Relaxed structures from a DFT study of As on Si's site next to a vacancy of Si in SiO2 (P3221)

They can include metastable forms, forms that only their symmetry keeps from distorting, and reference structures, such as a clean host or a free molecule. Many lattices were held, and may come from another functional. Learned potentials proposed many of the starting structures, and made any amorphous part.

A supercell with the defect (1 As, 96 O and 46 Si atoms, net moment 1 μB), relaxed in HSE06:
143
Lattice="-12.2981 4.2602 0 -2.4596 -12.7805 0 7.3788 4.2602 10.8321" pbc="T T T"
Si -11.04 -1.888 0.024
Si -6.031 -10.441 0.057
Si -1.196 -1.945 0.105
Si -8.456 2.097 0.12
O -4.508 -10.167 0.593
O -2.231 -6.113 0.583
O -7.228 -6.021 0.673
O -4.604 -1.786 0.659
O -9.622 -1.606 0.735
O -11.994 2.517 0.651
O -7.011 2.344 0.78
O -9.618 -7.127 0.856
O -4.731 -6.728 1.09
O -12.073 -2.459 1.14
O -7.143 -2.46 1.08
Si -11.173 -6.85 1.247
O -2.133 -2.405 1.331
O -9.544 1.804 1.264
O -4.494 1.899 1.297
O -1.984 -11.07 1.437
Si -6.168 -6.517 1.779
Si -1.247 -6.535 1.78
Si -3.646 -2.284 1.849
Si -8.572 -2.226 1.791
Si -11.028 2.013 1.845
As -3.504 -10.768 1.85
Si -5.971 1.986 1.945
O -11.042 -5.475 2.196
O -11.633 -7.997 2.272
O -9.13 -3.635 2.327
O -6.628 -7.909 2.432
O -4.184 -3.702 2.372
O 0.738 -3.642 2.441
O -1.922 0.635 2.369
O -1.848 -7.829 2.543
O -6.389 0.56 2.571
O -1.211 -5.353 2.874
O -6.066 -5.421 2.958
O -8.372 -1.159 2.986
O 1.28 -1.158 3.036
O -3.737 -9.6 3.099
O -3.643 -1.219 3.062
O -5.964 3.118 3.102
Si -10.166 -4.513 3.208
Si -10.021 4.27 3.532
Si -0.166 -4.353 3.569
Si -5.111 -4.275 3.557
Si -2.652 -0.09 3.632
Si -7.386 -8.569 3.694
Si -2.723 -8.468 3.738
Si -7.438 -0.03 3.651
O -11.145 -3.492 4.021
O -6.046 -3.118 4.174
O -8.363 1.159 4.221
O 1.44 1.177 4.25
O -9.253 -5.22 4.364
O -1.034 -3.279 4.387
O -3.559 0.95 4.43
O -3.665 -7.412 4.52
O 0.816 -5.175 4.547
O -8.113 -7.469 4.587
O -1.519 -0.7 4.593
O -8.987 3.681 4.627
O -4.136 -4.841 4.698
O -3.85 3.521 4.664
O -1.74 -9.155 4.808
O -6.592 -0.65 4.876
Si 1.207 -6.608 5.171
Si -8.428 2.345 5.314
Si -8.504 -6.172 5.443
Si -6.086 -2.081 5.409
Si -1.067 -2.026 5.391
Si 1.347 2.275 5.418
Si -3.708 -6.141 5.537
Si -3.503 2.181 5.46
O -9.61 -2.219 5.8
O -6.973 2.654 5.932
O 0.402 -1.789 5.995
O 2.791 2.606 6.043
O -2.221 -5.914 6.113
O -4.626 -1.943 6.052
O -2.035 2.344 6.08
O -7.225 -5.557 6.274
O 0.181 -6.956 6.369
O -7.114 -2.599 6.535
O 2.903 -2.39 6.519
O -2.101 -2.322 6.585
O 0.427 1.71 6.618
O -4.556 1.869 6.63
O -7.072 6.158 6.601
O -4.75 -6.287 6.761
Si -8.608 -2.313 7.055
Si 1.428 -2.246 7.145
Si -1.154 -6.518 7.158
Si -3.555 -2.108 7.237
Si 3.768 2.107 7.228
Si -6.025 2.234 7.165
Si -1.026 1.935 7.264
Si -6.153 -5.891 7.488
O 1.015 -3.668 7.782
O 3.247 0.714 7.839
O -1.768 -7.81 7.879
O 3.693 -5.178 7.879
O -6.656 0.935 7.872
O 3.255 -7.784 8.012
O -1.48 0.59 8.002
O -3.854 -3.361 8.18
O -3.633 -0.797 8.164
O -5.89 3.462 8.185
O -4.162 5.519 8.212
O -0.846 -5.417 8.286
O 1.42 -1.127 8.3
O -1.026 3.097 8.369
O 3.823 3.213 8.405
O -5.943 -4.701 8.623
Si -7.675 0.065 8.74
Si 0.033 -4.243 8.925
Si 2.349 -0.002 8.968
Si -2.616 0.089 9.032
Si 2.293 -8.46 9.11
Si -0.102 4.215 9.051
Si -5.077 4.518 9.082
Si -4.678 -3.946 9.431
O -0.902 -3.047 9.444
O -6.721 -1.012 9.636
O 3.726 -3.274 9.689
O 1.399 1.05 9.715
O -3.461 1.287 9.682
O 1.347 -7.339 9.773
O 6.112 1.149 9.833
O -1.077 5.138 9.912
O -3.849 -5.137 10.084
O 3.314 -0.692 10.054
O 0.968 3.59 10.072
O 0.86 -4.815 10.194
O -1.889 -0.741 10.202
O -4.183 3.738 10.179
O 5.666 3.687 10.275
O -5.979 -0.265 10.457
O -4.653 -2.818 10.662
Si -1.208 -2.106 10.713
Si 3.701 -2.071 10.773
Si 1.335 2.221 10.815
